Relaxed structures from a DFT study of CCHC adsorbed on Ru(10-15)

They can include metastable forms and reference structures, such as a clean host or a free molecule. Learned potentials proposed many of the starting structures, and made any amorphous part.

A slab (C3HRu80), relaxed in rev-vdW-DF2 with the first 40 atoms held:
84
Lattice="12.5651 0 0 -1.1695 10.7792 0 0 0 22.5" pbc="T T F"
Ru 6.883 0.747 6
Ru 6.591 3.442 6
Ru 6.299 6.136 6
Ru 6.006 8.831 6
Ru 0.308 0.034 6.134
Ru 0.016 2.728 6.134
Ru -0.276 5.423 6.134
Ru -0.569 8.118 6.134
Ru 4.544 1.856 6.804
Ru 4.252 4.551 6.804
Ru 3.96 7.246 6.804
Ru 3.667 9.941 6.804
Ru 10.535 1.143 6.937
Ru 10.242 3.838 6.937
Ru 9.95 6.533 6.937
Ru 9.657 9.227 6.937
Ru 2.498 0.271 7.607
Ru 2.205 2.966 7.607
Ru 1.913 5.661 7.607
Ru 1.621 8.355 7.607
Ru 8.196 2.252 7.741
Ru 7.903 4.947 7.741
Ru 7.611 7.642 7.741
Ru 7.318 10.337 7.741
Ru 0.159 1.381 8.411
Ru -0.134 4.075 8.411
Ru -0.426 6.77 8.411
Ru -0.718 9.465 8.411
Ru 6.149 0.667 8.544
Ru 5.857 3.362 8.544
Ru 5.564 6.057 8.544
Ru 5.272 8.752 8.544
Ru 10.385 2.49 9.214
Ru 10.092 5.185 9.214
Ru 9.8 7.88 9.214
Ru 9.508 10.574 9.214
Ru 3.81 1.777 9.348
Ru 3.518 4.471 9.348
Ru 3.225 7.166 9.348
Ru 2.933 9.861 9.348
Ru 8.331 0.908 9.997
Ru 8.057 3.593 10.022
Ru 7.765 6.293 10.012
Ru 7.471 8.992 10.024
Ru 1.764 0.19 10.114
Ru 1.472 2.893 10.111
Ru 1.184 5.587 10.11
Ru 0.892 8.28 10.113
Ru 5.999 2.018 10.792
Ru 5.706 4.719 10.794
Ru 5.415 7.397 10.795
Ru 5.123 10.095 10.793
Ru 11.68 3.983 10.946
Ru 11.381 6.683 10.944
Ru 11.094 9.38 10.926
Ru 11.984 1.3 10.963
Ru 3.923 0.422 11.632
Ru 3.633 3.126 11.636
Ru 3.346 5.82 11.632
Ru 3.052 8.502 11.636
Ru 9.341 5.088 11.746
Ru 9.046 7.795 11.743
Ru 9.656 2.45 11.796
Ru 8.775 10.439 11.762
Ru 1.623 1.547 12.308
Ru 1.36 4.285 12.316
Ru 0.979 6.934 12.324
Ru 0.72 9.607 12.328
Ru 7.224 3.544 12.477
Ru 6.968 6.208 12.475
Ru 6.648 8.865 12.476
Ru 7.442 0.805 12.576
Ru 11.611 5.347 13.093
Ru 11.316 8.038 13.089
C 9.293 0.997 13.19
Ru 5.282 1.949 13.235
Ru 11.998 2.686 13.154
Ru 5.012 4.637 13.232
Ru 4.724 7.32 13.232
Ru 4.41 10.006 13.232
Ru 11.089 10.741 13.168
C 10.128 0.587 14.287
C 11.324 1.325 14.31
H 8.624 10.664 15.058

A slab (C3HRu80), relaxed in rev-vdW-DF2 with the first 40 atoms held:
84
Lattice="12.5651 0 0 -1.1695 10.7792 0 0 0 22.5" pbc="T T F"
Ru 6.883 0.747 6
Ru 6.591 3.442 6
Ru 6.299 6.136 6
Ru 6.006 8.831 6
Ru 0.308 0.034 6.134
Ru 0.016 2.728 6.134
Ru -0.276 5.423 6.134
Ru -0.569 8.118 6.134
Ru 4.544 1.856 6.804
Ru 4.252 4.551 6.804
Ru 3.96 7.246 6.804
Ru 3.667 9.941 6.804
Ru 10.535 1.143 6.937
Ru 10.242 3.838 6.937
Ru 9.95 6.533 6.937
Ru 9.657 9.227 6.937
Ru 2.498 0.271 7.607
Ru 2.205 2.966 7.607
Ru 1.913 5.661 7.607
Ru 1.621 8.355 7.607
Ru 8.196 2.252 7.741
Ru 7.903 4.947 7.741
Ru 7.611 7.642 7.741
Ru 7.318 10.337 7.741
Ru 0.159 1.381 8.411
Ru -0.134 4.075 8.411
Ru -0.426 6.77 8.411
Ru -0.718 9.465 8.411
Ru 6.149 0.667 8.544
Ru 5.857 3.362 8.544
Ru 5.564 6.057 8.544
Ru 5.272 8.752 8.544
Ru 10.385 2.49 9.214
Ru 10.092 5.185 9.214
Ru 9.8 7.88 9.214
Ru 9.508 10.574 9.214
Ru 3.81 1.777 9.348
Ru 3.518 4.471 9.348
Ru 3.225 7.166 9.348
Ru 2.933 9.861 9.348
Ru 8.353 0.902 10.015
Ru 8.062 3.606 10.014
Ru 7.752 6.285 9.992
Ru 7.457 9 9.992
Ru 1.76 0.197 10.113
Ru 1.476 2.885 10.116
Ru 1.178 5.575 10.112
Ru 0.891 8.276 10.158
Ru 6.008 2.017 10.792
Ru 5.713 4.709 10.795
Ru 5.417 7.401 10.795
Ru 5.121 10.104 10.8
Ru 11.969 1.298 10.934
Ru 11.676 3.994 10.934
Ru 11.4 6.643 10.919
Ru 11.098 9.43 10.92
Ru 3.92 0.429 11.647
Ru 3.629 3.117 11.642
Ru 3.336 5.815 11.648
Ru 3.046 8.511 11.641
Ru 9.634 2.409 11.738
Ru 8.959 7.789 11.741
Ru 9.357 5.105 11.751
Ru 8.768 10.496 11.753
Ru 1.585 1.579 12.32
Ru 1.301 4.186 12.319
Ru 1.067 6.937 12.396
Ru 0.776 9.621 12.395
Ru 7.548 0.818 12.474
Ru 7.254 3.518 12.471
Ru 6.961 6.204 12.473
Ru 6.661 8.908 12.472
Ru 11.023 8.012 13.04
Ru 11.887 2.654 13.09
Ru 5.324 1.946 13.23
Ru 5.021 4.625 13.23
Ru 11.624 5.321 13.18
Ru 4.725 7.329 13.229
Ru 4.424 10.029 13.232
Ru 11.029 10.771 13.18
C -0.058 6.954 14.062
C -0.321 9.367 14.059
C -0.363 8.142 14.839
H -0.784 8.097 15.85

A slab (C3HRu80), relaxed in rev-vdW-DF2 with the first 40 atoms held:
84
Lattice="12.5651 0 0 -1.1695 10.7792 0 0 0 22.5" pbc="T T F"
Ru 6.883 0.747 6
Ru 6.591 3.442 6
Ru 6.299 6.136 6
Ru 6.006 8.831 6
Ru 0.308 0.034 6.134
Ru 0.016 2.728 6.134
Ru -0.276 5.423 6.134
Ru -0.569 8.118 6.134
Ru 4.544 1.856 6.804
Ru 4.252 4.551 6.804
Ru 3.96 7.246 6.804
Ru 3.667 9.941 6.804
Ru 10.535 1.143 6.937
Ru 10.242 3.838 6.937
Ru 9.95 6.533 6.937
Ru 9.657 9.227 6.937
Ru 2.498 0.271 7.607
Ru 2.205 2.966 7.607
Ru 1.913 5.661 7.607
Ru 1.621 8.355 7.607
Ru 8.196 2.252 7.741
Ru 7.903 4.947 7.741
Ru 7.611 7.642 7.741
Ru 7.318 10.337 7.741
Ru 0.159 1.381 8.411
Ru -0.134 4.075 8.411
Ru -0.426 6.77 8.411
Ru -0.718 9.465 8.411
Ru 6.149 0.667 8.544
Ru 5.857 3.362 8.544
Ru 5.564 6.057 8.544
Ru 5.272 8.752 8.544
Ru 10.385 2.49 9.214
Ru 10.092 5.185 9.214
Ru 9.8 7.88 9.214
Ru 9.508 10.574 9.214
Ru 3.81 1.777 9.348
Ru 3.518 4.471 9.348
Ru 3.225 7.166 9.348
Ru 2.933 9.861 9.348
Ru 8.324 0.912 10.013
Ru 8.057 3.591 10.019
Ru 7.761 6.291 10.015
Ru 7.458 8.982 10.023
Ru 1.77 0.193 10.116
Ru 1.482 2.895 10.117
Ru 1.187 5.585 10.109
Ru 0.895 8.273 10.111
Ru 5.982 2.036 10.758
Ru 5.714 4.711 10.799
Ru 5.403 7.392 10.772
Ru 5.132 10.094 10.812
Ru 11.982 1.29 10.927
Ru 11.692 3.983 10.946
Ru 11.378 6.683 10.938
Ru 11.092 9.389 10.945
Ru 3.92 0.434 11.636
Ru 3.355 5.826 11.646
Ru 3.056 8.495 11.632
Ru 3.635 3.118 11.655
Ru 9.337 5.096 11.738
Ru 9.063 7.765 11.734
Ru 8.796 10.477 11.745
Ru 9.652 2.407 11.839
Ru 1.587 1.542 12.326
Ru 1.35 4.274 12.317
Ru 0.974 6.921 12.323
Ru 0.72 9.61 12.322
Ru 7.249 3.506 12.47
Ru 6.971 6.228 12.465
Ru 7.484 0.806 12.556
Ru 6.68 8.907 12.6
Ru 11.929 2.663 13.12
Ru 11.622 5.339 13.087
Ru 11.332 8.034 13.088
Ru 11.06 10.736 13.112
Ru 5.305 1.937 13.227
Ru 5.031 4.635 13.229
Ru 4.743 7.335 13.233
Ru 4.352 10.013 13.24
C 10.452 1.377 13.476
C 7.606 10.421 13.539
C 9.97 0.194 14.126
H 9.253 10.547 15.037

A slab (C3HRu80), relaxed in rev-vdW-DF2 with the first 40 atoms held:
84
Lattice="12.5651 0 0 -1.1695 10.7792 0 0 0 22.5" pbc="T T F"
Ru 6.883 0.747 6
Ru 6.591 3.442 6
Ru 6.299 6.136 6
Ru 6.006 8.831 6
Ru 0.308 0.034 6.134
Ru 0.016 2.728 6.134
Ru -0.276 5.423 6.134
Ru -0.569 8.118 6.134
Ru 4.544 1.856 6.804
Ru 4.252 4.551 6.804
Ru 3.96 7.246 6.804
Ru 3.667 9.941 6.804
Ru 10.535 1.143 6.937
Ru 10.242 3.838 6.937
Ru 9.95 6.533 6.937
Ru 9.657 9.227 6.937
Ru 2.498 0.271 7.607
Ru 2.205 2.966 7.607
Ru 1.913 5.661 7.607
Ru 1.621 8.355 7.607
Ru 8.196 2.252 7.741
Ru 7.903 4.947 7.741
Ru 7.611 7.642 7.741
Ru 7.318 10.337 7.741
Ru 0.159 1.381 8.411
Ru -0.134 4.075 8.411
Ru -0.426 6.77 8.411
Ru -0.718 9.465 8.411
Ru 6.149 0.667 8.544
Ru 5.857 3.362 8.544
Ru 5.564 6.057 8.544
Ru 5.272 8.752 8.544
Ru 10.385 2.49 9.214
Ru 10.092 5.185 9.214
Ru 9.8 7.88 9.214
Ru 9.508 10.574 9.214
Ru 3.81 1.777 9.348
Ru 3.518 4.471 9.348
Ru 3.225 7.166 9.348
Ru 2.933 9.861 9.348
Ru 8.328 0.899 9.999
Ru 8.038 3.61 10.014
Ru 7.761 6.296 10.012
Ru 7.463 8.992 10.007
Ru 1.773 0.189 10.12
Ru 1.482 2.888 10.122
Ru 1.183 5.585 10.108
Ru 0.893 8.273 10.109
Ru 6.017 2.018 10.807
Ru 5.685 4.724 10.771
Ru 5.421 7.401 10.801
Ru 5.108 10.08 10.781
Ru 11.99 1.306 10.921
Ru 11.382 6.688 10.943
Ru 11.101 9.393 10.946
Ru 11.686 3.987 10.951
Ru 3.926 0.424 11.644
Ru 3.642 3.122 11.646
Ru 3.348 5.809 11.65
Ru 9.352 5.128 11.735
Ru 9.041 7.803 11.738
Ru 3.05 8.514 11.654
Ru 9.679 2.42 11.753
Ru 8.776 10.489 11.758
Ru 1.578 1.532 12.335
Ru 1.321 4.252 12.322
Ru 0.993 6.925 12.324
Ru 0.74 9.599 12.322
Ru 6.978 6.194 12.467
Ru 6.658 8.878 12.473
Ru 7.563 0.768 12.555
Ru 7.285 3.525 12.578
Ru 11.895 2.626 13.11
Ru 11.628 5.345 13.089
Ru 11.326 8.057 13.084
Ru 10.982 10.756 13.108
Ru 5.253 1.924 13.243
Ru 5.03 4.625 13.228
Ru 4.732 7.322 13.231
Ru 4.428 10.019 13.231
C 10.382 1.095 13.381
C 8.428 2.345 13.601
C 9.173 1.302 14.197
H 8.994 0.872 15.191

A slab (C3HRu80), relaxed in rev-vdW-DF2 with the first 40 atoms held:
84
Lattice="12.5651 0 0 -1.1695 10.7792 0 0 0 22.5" pbc="T T F"
Ru 6.883 0.747 6
Ru 6.591 3.442 6
Ru 6.299 6.136 6
Ru 6.006 8.831 6
Ru 0.308 0.034 6.134
Ru 0.016 2.728 6.134
Ru -0.276 5.423 6.134
Ru -0.569 8.118 6.134
Ru 4.544 1.856 6.804
Ru 4.252 4.551 6.804
Ru 3.96 7.246 6.804
Ru 3.667 9.941 6.804
Ru 10.535 1.143 6.937
Ru 10.242 3.838 6.937
Ru 9.95 6.533 6.937
Ru 9.657 9.227 6.937
Ru 2.498 0.271 7.607
Ru 2.205 2.966 7.607
Ru 1.913 5.661 7.607
Ru 1.621 8.355 7.607
Ru 8.196 2.252 7.741
Ru 7.903 4.947 7.741
Ru 7.611 7.642 7.741
Ru 7.318 10.337 7.741
Ru 0.159 1.381 8.411
Ru -0.134 4.075 8.411
Ru -0.426 6.77 8.411
Ru -0.718 9.465 8.411
Ru 6.149 0.667 8.544
Ru 5.857 3.362 8.544
Ru 5.564 6.057 8.544
Ru 5.272 8.752 8.544
Ru 10.385 2.49 9.214
Ru 10.092 5.185 9.214
Ru 9.8 7.88 9.214
Ru 9.508 10.574 9.214
Ru 3.81 1.777 9.348
Ru 3.518 4.471 9.348
Ru 3.225 7.166 9.348
Ru 2.933 9.861 9.348
Ru 8.34 0.913 10.008
Ru 8.055 3.609 10.006
Ru 7.756 6.3 10.023
Ru 7.475 8.988 9.994
Ru 1.769 0.185 10.121
Ru 1.476 2.869 10.073
Ru 1.18 5.574 10.108
Ru 0.893 8.283 10.104
Ru 5.998 2.025 10.799
Ru 5.692 4.704 10.825
Ru 5.41 7.422 10.804
Ru 5.133 10.1 10.792
Ru 11.973 1.294 10.916
Ru 11.669 3.996 10.937
Ru 11.091 9.381 10.921
Ru 11.389 6.679 10.951
Ru 3.616 3.115 11.639
Ru 3.352 5.825 11.645
Ru 3.04 8.53 11.627
Ru 3.929 0.435 11.653
Ru 9.61 2.41 11.749
Ru 8.742 10.497 11.745
Ru 9.306 5.111 11.751
Ru 9.034 7.802 11.753
Ru 1.563 1.533 12.323
Ru 0.68 9.614 12.328
Ru 1.247 4.168 12.362
Ru 1.013 6.953 12.381
Ru 7.543 0.828 12.476
Ru 7.296 3.508 12.476
Ru 6.955 6.212 12.491
Ru 6.753 8.965 12.456
Ru 11.833 2.602 13.069
Ru 11.647 5.346 13.148
Ru 11.245 8.077 13.083
Ru 11.01 10.736 13.069
Ru 5.317 1.98 13.229
Ru 4.452 10.008 13.217
Ru 4.943 4.637 13.29
Ru 4.725 7.382 13.263
C 3.391 5.979 13.734
C 0.985 5.462 13.884
C 2.094 6.198 14.37
H 2.019 6.86 15.244
